Relaxed point defects in InAgZnTe3 (C2221)

Each is one defect in a periodic cell, named by the atoms that it adds and removes. Nearby atoms may have rearranged, and its site needn't be the most stable one. Unless it was free, the lattice is the bulk crystal's, which may come from another functional.

In in place of one Ag atom (Ag7In9Te24Zn8, charge +1, atomic moments summing to 0.6 μB), relaxed in r2SCAN:
48
Lattice="9.5361 -3.1878 -6.345 9.5361 -3.1878 6.345 -9.5361 -9.5634 0" pbc="T T T"
Te 3.308 -11.131 -4.771
Te 9.536 -4.868 -4.774
Te 6.215 -7.949 -4.745
Ag 1.714 -9.503 -3.197
Zn 4.735 -6.364 -3.186
Ag 11.244 -6.367 -3.177
In 7.879 -3.237 -3.214
Zn 4.706 -12.704 -3.143
In 7.876 -9.503 -3.105
Te 0.107 -11.207 -1.685
Te -3.434 -7.88 -1.705
Te 6.221 -11.182 -1.587
Te 3.326 -7.984 -1.582
Te 9.548 -7.864 -1.58
Te 6.218 -4.811 -1.603
Te 12.87 -4.816 -1.586
Te 0.002 -4.716 -1.585
Te 3.298 -1.605 -1.577
Zn 4.761 -3.225 -0.057
In 1.667 -12.824 0.04
Ag 7.832 -12.754 0.02
In -7.919 -9.564 0.015
Zn 4.796 -9.57 -0.007
In -1.67 -9.543 -0.011
In 11.153 -9.541 0.001
In 1.658 -6.353 -0.031
Ag 7.837 -6.372 0.002
Zn 14.333 -6.403 -0.013
Zn -4.794 -6.319 0.034
Ag -1.693 -3.205 0.013
Te 6.216 -14.348 1.579
Te 3.321 -11.156 1.564
Te 9.524 -11.215 1.57
Te 6.207 -7.944 1.569
Te 12.845 -7.944 1.578
Te 9.519 -4.862 1.592
Te 3.316 -4.76 1.568
Te -3.396 -11.234 1.687
Te 0.105 -7.943 1.723
Zn 4.706 -12.812 3.129
In 7.934 -9.514 3.127
Ag 1.744 -9.65 3.231
Zn 4.744 -6.378 3.159
Ag 11.231 -6.377 3.178
In 7.937 -3.24 3.233
Te -0.014 -11.095 4.779
Te 3.299 -7.962 4.768
Te 6.214 -4.839 4.761

In in place of one Zn atom (Ag8In9Te24Zn7, charge -1), relaxed in r2SCAN:
48
Lattice="9.5361 -3.1878 -6.345 9.5361 -3.1878 6.345 -9.5361 -9.5634 0" pbc="T T T"
Te 3.291 -11.129 -4.752
Te 6.186 -7.965 -4.768
Te 9.526 -4.828 -4.697
Zn 4.75 -12.846 -3.359
In 7.964 -9.586 -3.297
Zn 4.665 -6.315 -3.298
Ag 1.707 -9.485 -3.148
Ag 11.231 -6.347 -3.098
In 7.91 -3.168 -3.109
Te 6.866 -11.873 -2.209
Te 3.302 -7.821 -1.662
Te 6.219 -4.888 -1.669
Te 0.04 -11.07 -1.583
Te -3.339 -7.986 -1.567
Te 9.478 -7.922 -1.603
Te 12.849 -4.706 -1.583
Te -0.043 -4.589 -1.55
Te 3.306 -1.694 -1.522
In 5.214 -9.889 -0.302
In 1.646 -6.284 -0.085
In -7.893 -9.612 0.025
Ag -1.688 -9.581 0.002
In 11.106 -9.547 0.015
Zn -4.77 -6.385 -0.001
Ag 7.784 -6.43 0.027
Zn 14.305 -6.264 0
Zn 4.785 -3.372 -0.042
In 1.621 -12.721 0.079
Ag -1.741 -3.111 0.07
Ag 7.853 -12.783 0.219
Te -3.344 -11.289 1.424
Te 0.088 -7.993 1.439
Te 12.794 -7.865 1.516
Te 3.277 -4.764 1.631
Te 9.464 -4.826 1.558
Te 6.163 -14.312 1.7
Te 3.216 -11.181 1.749
Te 9.475 -11.129 1.661
Te 6.19 -7.808 1.785
Ag 1.584 -9.498 3.235
Ag 11.179 -6.314 3.15
In 7.898 -3.127 3.178
Zn 4.645 -12.767 3.27
In 7.858 -9.45 3.27
Zn 4.733 -6.268 3.3
Te 3.276 -7.955 4.805
Te 6.209 -4.68 4.826
Te 0.011 -11.132 4.858

In in place of one Zn atom (Ag20In21Te60Zn19, charge +1), relaxed in r2SCAN:
120
Lattice="9.5361 3.1878 12.6899 -9.5361 3.1878 12.6899 0 -12.7511 12.6899" pbc="T T T"
In -1.563 -0.047 3.223
Te -0.001 -4.716 4.763
In 1.628 -0.013 6.344
Ag -1.693 -3.195 6.352
Te 0.002 -1.66 7.929
Te -3.319 1.607 7.94
Te 3.316 1.609 7.912
Zn 4.707 -0.053 9.448
In -1.611 -6.367 9.502
Ag 1.696 -3.196 9.512
In -1.639 -0.016 9.504
Te 6.315 1.487 11
Te 0.009 -11.085 11.114
Te -0.004 -4.714 11.103
Te -3.317 -1.614 11.095
Te 3.322 -1.615 11.106
Te -6.213 1.579 11.106
Te -0.03 1.653 11.103
In 1.566 -0.054 12.641
Ag -1.663 -9.518 12.669
In 1.629 -6.37 12.68
Ag -1.705 -3.198 12.692
Zn 4.795 -3.204 12.688
Zn -4.741 -0.002 12.686
In -7.888 3.187 12.685
Ag -1.715 3.188 12.693
In 4.796 3.183 12.684
Te 0.017 -8.022 14.287
Te -3.321 -4.773 14.285
Te 3.311 -4.763 14.265
Te -0.012 -1.676 14.288
Te -6.218 -1.579 14.261
Te 6.22 -1.594 14.287
Te 3.214 1.532 14.349
Te -3.325 1.609 14.285
Ag 1.708 -9.563 15.865
In -1.622 -6.369 15.859
Zn 4.747 -6.364 15.852
Zn -4.793 -3.185 15.856
Ag 1.694 -3.201 15.868
Zn 4.779 -0.053 15.901
Ag -7.83 -0.013 15.865
In -1.637 0.002 15.858
Zn -4.796 3.186 15.864
Ag 1.656 3.238 15.903
Te 6.224 -4.796 17.437
Te -3.313 -1.619 17.434
Te 6.215 1.577 17.446
Te 0.012 -11.084 17.464
Te -3.303 -7.975 17.454
Te 3.323 -7.979 17.452
Te -6.218 -4.792 17.456
Te -0.006 -4.718 17.456
Te 3.307 -1.62 17.465
Te -6.221 1.576 17.454
Te -0.011 1.65 17.452
Ag -1.695 -9.569 19.05
Zn 4.793 -9.567 19.016
Zn -4.746 -6.368 19.037
In 1.627 -6.379 19.025
In -7.907 -3.188 19.032
Ag -1.701 -3.191 19.039
Zn 4.805 -3.186 19.03
Zn -4.749 -0.018 19.014
In 1.624 0.002 19.038
Ag -1.699 3.19 19.031
Zn 4.79 3.19 19.042
Te -0.002 -8.025 20.62
Te 6.214 -7.957 20.619
Te -6.222 -7.948 20.611
Te -3.321 -4.764 20.631
Te 3.305 -4.751 20.598
Te -0.001 -1.659 20.614
Te -6.221 -1.581 20.609
Te 6.219 -1.577 20.628
Te -3.31 1.588 20.606
Te 3.313 1.611 20.609
Te 0.016 4.708 20.605
Zn -4.792 -9.557 22.2
Ag 1.659 -9.612 22.181
Ag -7.833 -6.364 22.206
In -1.638 -6.376 22.206
Zn 4.782 -6.318 22.154
Zn -4.796 -3.19 22.209
Ag 1.697 -3.175 22.208
In -1.624 -0.009 22.205
Zn 4.741 0.002 22.202
Ag 1.706 3.19 22.213
Te 3.222 -7.901 23.718
Te -3.322 -7.985 23.784
Te -6.218 -4.795 23.804
Te 6.227 -4.786 23.777
Te -0.015 -4.699 23.781
Te -3.317 -1.61 23.782
Te 3.316 -1.606 23.796
Te 0.01 1.645 23.781
Zn -4.745 -6.375 25.378
In 1.568 -6.321 25.423
Ag -1.703 -3.183 25.385
Zn 4.796 -3.175 25.367
In 1.631 -0.005 25.383
Ag -1.659 3.139 25.411
Te -6.218 -7.953 26.96
Te -0.022 -8.029 26.965
Te -3.321 -4.764 26.972
Te 3.317 -4.752 26.956
Te 0.002 -1.661 26.964
Te 0.017 4.71 26.955
Te 6.31 -7.875 27.063
In -1.638 -6.362 28.56
Zn 4.708 -6.321 28.598
Ag 1.694 -3.178 28.564
In -1.61 -0.007 28.56
Te -3.314 -7.988 30.126
Te -0.002 -4.716 30.139
Te 3.321 -7.975 30.152
In 1.629 -6.361 31.722
Ag -1.693 -3.183 31.722
Te 0.003 -1.659 33.303
In -1.565 -6.332 34.844

One Ag vacancy (Ag19In20Te60Zn20, charge -1), relaxed in r2SCAN:
119
Lattice="9.5361 3.1878 12.6899 -9.5361 3.1878 12.6899 0 -12.7511 12.6899" pbc="T T T"
In -1.629 0.005 3.167
Te -0.01 -4.711 4.771
In 1.636 -0.007 6.34
Ag -1.701 -3.169 6.361
Te -0.008 -1.628 7.948
Te 3.286 1.623 7.942
Te -3.323 1.615 7.958
In -1.63 -6.378 9.51
Ag 1.69 -3.18 9.516
Zn 4.738 0.006 9.506
In -1.583 0.068 9.566
Te -0.006 -11.095 11.109
Te -0.009 -4.723 11.106
Te -3.307 -1.584 11.092
Te 3.305 -1.592 11.113
Te -6.206 1.588 11.111
Te 6.215 1.579 11.099
Te -0.163 1.756 11.281
In 1.578 0.045 12.638
Ag -1.701 -9.56 12.695
In 1.636 -6.384 12.676
Ag -1.691 -3.166 12.698
Zn 4.784 -3.182 12.685
Zn -4.683 0.063 12.733
In -7.895 3.187 12.687
Zn 4.762 3.188 12.689
Te -3.19 1.728 14.166
Te 0.004 -8.031 14.273
Te -3.317 -4.768 14.281
Te 3.311 -4.768 14.266
Te -6.201 -1.557 14.264
Te 0.012 -1.641 14.28
Te 6.208 -1.577 14.292
Te 3.281 1.617 14.267
Zn 4.75 -6.395 15.842
In -1.663 0.048 15.798
Zn -4.734 3.13 15.796
Ag 1.6 3.294 15.763
Ag 1.701 -9.574 15.858
In -1.629 -6.378 15.862
Zn -4.787 -3.175 15.86
Ag 1.689 -3.185 15.862
Ag -7.837 0 15.866
Zn 4.724 0.022 15.852
Te -3.312 -7.989 17.446
Te 6.212 -4.801 17.434
Te -3.299 -1.596 17.424
Te -6.205 1.581 17.444
Te 6.212 1.588 17.441
Te -0.001 1.668 17.414
Te -0.006 -11.096 17.454
Te 3.314 -7.987 17.46
Te -6.217 -4.793 17.453
Te -0.003 -4.726 17.455
Te 3.312 -1.602 17.456
Zn 4.79 -9.592 19.024
Zn -4.736 -6.37 19.039
In -7.906 -3.187 19.032
Ag -1.7 -3.187 19.04
Zn 4.78 -3.188 19.031
Zn -4.742 -0.005 19.021
In 1.615 0.022 19.018
Ag -1.689 3.188 19.017
Zn 4.79 3.214 19.039
Ag -1.69 -9.563 19.064
In 1.613 -6.394 19.05
Te -6.212 -7.951 20.615
Te 6.208 -7.964 20.628
Te -3.304 -4.778 20.645
Te 3.309 -4.768 20.613
Te -6.22 -1.579 20.615
Te 0.005 -1.648 20.617
Te 6.209 -1.575 20.631
Te -3.315 1.611 20.622
Te 3.31 1.621 20.609
Te 0.002 4.724 20.618
Te 0.003 -8.04 20.66
Ag -7.843 -6.373 22.206
Zn 4.726 -6.389 22.215
Zn -4.79 -3.198 22.21
Ag 1.691 -3.186 22.217
In -1.628 0.003 22.206
Zn 4.752 0.03 22.215
Ag 1.704 3.207 22.222
Ag 1.608 -9.663 22.309
Zn -4.741 -9.496 22.257
In -1.666 -6.418 22.27
Te 3.287 -7.988 23.802
Te -6.204 -4.816 23.804
Te 6.214 -4.799 23.78
Te 0.007 -4.731 23.792
Te -3.314 -1.609 23.79
Te 3.319 -1.599 23.801
Te -0.001 1.658 23.799
Te -3.196 -8.101 23.895
Zn -4.692 -6.443 25.331
In 1.575 -6.421 25.426
Ag -1.693 -3.212 25.383
Zn 4.783 -3.194 25.38
In 1.64 0.013 25.389
Ag -1.701 3.181 25.385
Te -0.164 -8.135 26.785
Te -6.216 -7.958 26.957
Te 6.208 -7.951 26.973
Te -3.317 -4.793 26.975
Te 3.294 -4.776 26.953
Te 0 -1.649 26.964
Te -0.001 4.72 26.963
In -1.588 -6.443 28.495
Zn 4.728 -6.37 28.555
Ag 1.687 -3.191 28.564
In -1.629 0.003 28.554
Te -3.319 -7.993 30.11
Te 3.287 -7.994 30.124
Te -0.019 -4.749 30.118
In 1.633 -6.367 31.719
Ag -1.703 -3.21 31.713
Te -0.008 -1.663 33.296
In -1.629 -6.378 34.898

Zn in place of one In atom (Ag20In19Te60Zn21, charge -1), relaxed in r2SCAN:
120
Lattice="9.5361 3.1878 12.6899 -9.5361 3.1878 12.6899 0 -12.7511 12.6899" pbc="T T T"
In -1.559 -0.042 3.113
Te 0.01 -4.711 4.752
Ag -1.693 -3.183 6.341
In 1.626 0.006 6.326
Te 0.007 -1.652 7.93
Te 3.316 1.612 7.916
Te -3.341 1.609 7.954
In -1.621 -6.381 9.513
Ag 1.703 -3.189 9.521
In -1.639 -0.005 9.509
Zn 4.757 0.02 9.511
Te -0.004 -4.721 11.108
Te -3.326 -1.604 11.1
Te 3.326 -1.604 11.109
Te -0.008 1.649 11.105
Te 6.24 1.58 11.091
Te -6.312 1.657 11.191
Zn -4.797 0.051 12.635
Ag -1.646 -9.609 12.662
In 1.627 -6.387 12.689
Ag -1.7 -3.183 12.696
Zn 4.799 -3.185 12.694
In 1.631 0 12.689
Zn -7.896 3.187 12.69
Ag -1.707 3.189 12.691
Zn 4.82 3.186 12.691
Te -9.436 1.613 14.187
Te 0.007 -8.041 14.287
Te -3.318 -4.772 14.287
Te 3.31 -4.763 14.268
Te 0.003 -1.654 14.283
Te -6.218 -1.571 14.264
Te 6.233 -1.571 14.28
Te -3.339 1.613 14.28
Te 3.317 1.612 14.269
Ag 1.729 -9.611 15.844
Ag -7.864 0.043 15.827
Zn -4.845 3.233 15.812
In -1.624 -6.383 15.86
Zn 4.742 -6.376 15.858
Zn -4.795 -3.179 15.854
Ag 1.692 -3.194 15.877
In -1.638 0.014 15.851
Zn 4.755 0.002 15.866
Ag 1.697 3.191 15.871
Te -3.315 -7.989 17.444
Te 6.225 -4.798 17.442
Te -3.315 -1.607 17.439
Te 6.242 1.589 17.42
Te -0.015 -11.093 17.45
Te 3.315 -7.992 17.452
Te -6.215 -4.795 17.459
Te -0.009 -4.727 17.462
Te 3.317 -1.606 17.46
Te -6.214 1.581 17.453
Te -0.009 1.658 17.453
Zn 4.806 -9.56 19.035
Zn -4.749 -6.388 19.041
In 1.632 -6.385 19.034
In -7.913 -3.188 19.033
Ag -1.706 -3.189 19.04
Zn 4.794 -3.189 19.034
Zn -4.746 0.006 19.03
In 1.628 0.007 19.036
Ag -1.701 3.204 19.035
Zn 4.803 3.182 19.021
Ag -1.706 -9.581 19.051
Te -6.227 -7.952 20.62
Te -0.004 -8.032 20.622
Te 6.237 -7.969 20.65
Te -3.322 -4.77 20.632
Te 3.314 -4.768 20.615
Te -0.004 -1.652 20.615
Te -6.217 -1.582 20.614
Te 6.223 -1.579 20.628
Te -3.315 1.609 20.629
Te 3.309 1.625 20.611
Te -0.006 4.716 20.626
Ag 1.696 -9.567 22.207
In -1.642 -6.39 22.216
Zn 4.756 -6.378 22.206
Zn -4.795 -3.196 22.218
Ag 1.692 -3.183 22.208
In -1.621 0.007 22.212
Zn 4.742 0.014 22.194
Ag 1.727 3.228 22.238
Zn -4.855 -9.606 22.253
Ag -7.873 -6.411 22.256
Te -3.339 -7.991 23.789
Te 3.32 -7.988 23.804
Te -6.216 -4.805 23.811
Te 6.238 -4.808 23.792
Te -0.007 -4.723 23.791
Te -3.314 -1.609 23.785
Te 3.317 -1.602 23.795
Te -0.002 1.669 23.794
Te -9.443 -7.99 23.887
Zn -4.796 -6.43 25.435
In 1.628 -6.378 25.376
Ag -1.701 -3.197 25.387
Zn 4.797 -3.191 25.366
In 1.628 0.011 25.379
Ag -1.65 3.234 25.424
Te -6.311 -8.033 26.878
Te -0.002 -8.028 26.967
Te 6.237 -7.957 26.979
Te -3.33 -4.776 26.972
Te 3.316 -4.764 26.955
Te 0.002 -1.655 26.965
Zn 4.755 -6.383 28.543
In -1.637 -6.372 28.556
Ag 1.697 -3.187 28.562
In -1.622 0.005 28.554
Te -3.329 -7.99 30.118
Te 3.318 -7.978 30.148
Te -0.003 -4.726 30.144
In 1.625 -6.383 31.739
Ag -1.695 -3.195 31.738
Te 0.013 -1.664 33.319
In -1.561 -6.335 34.953
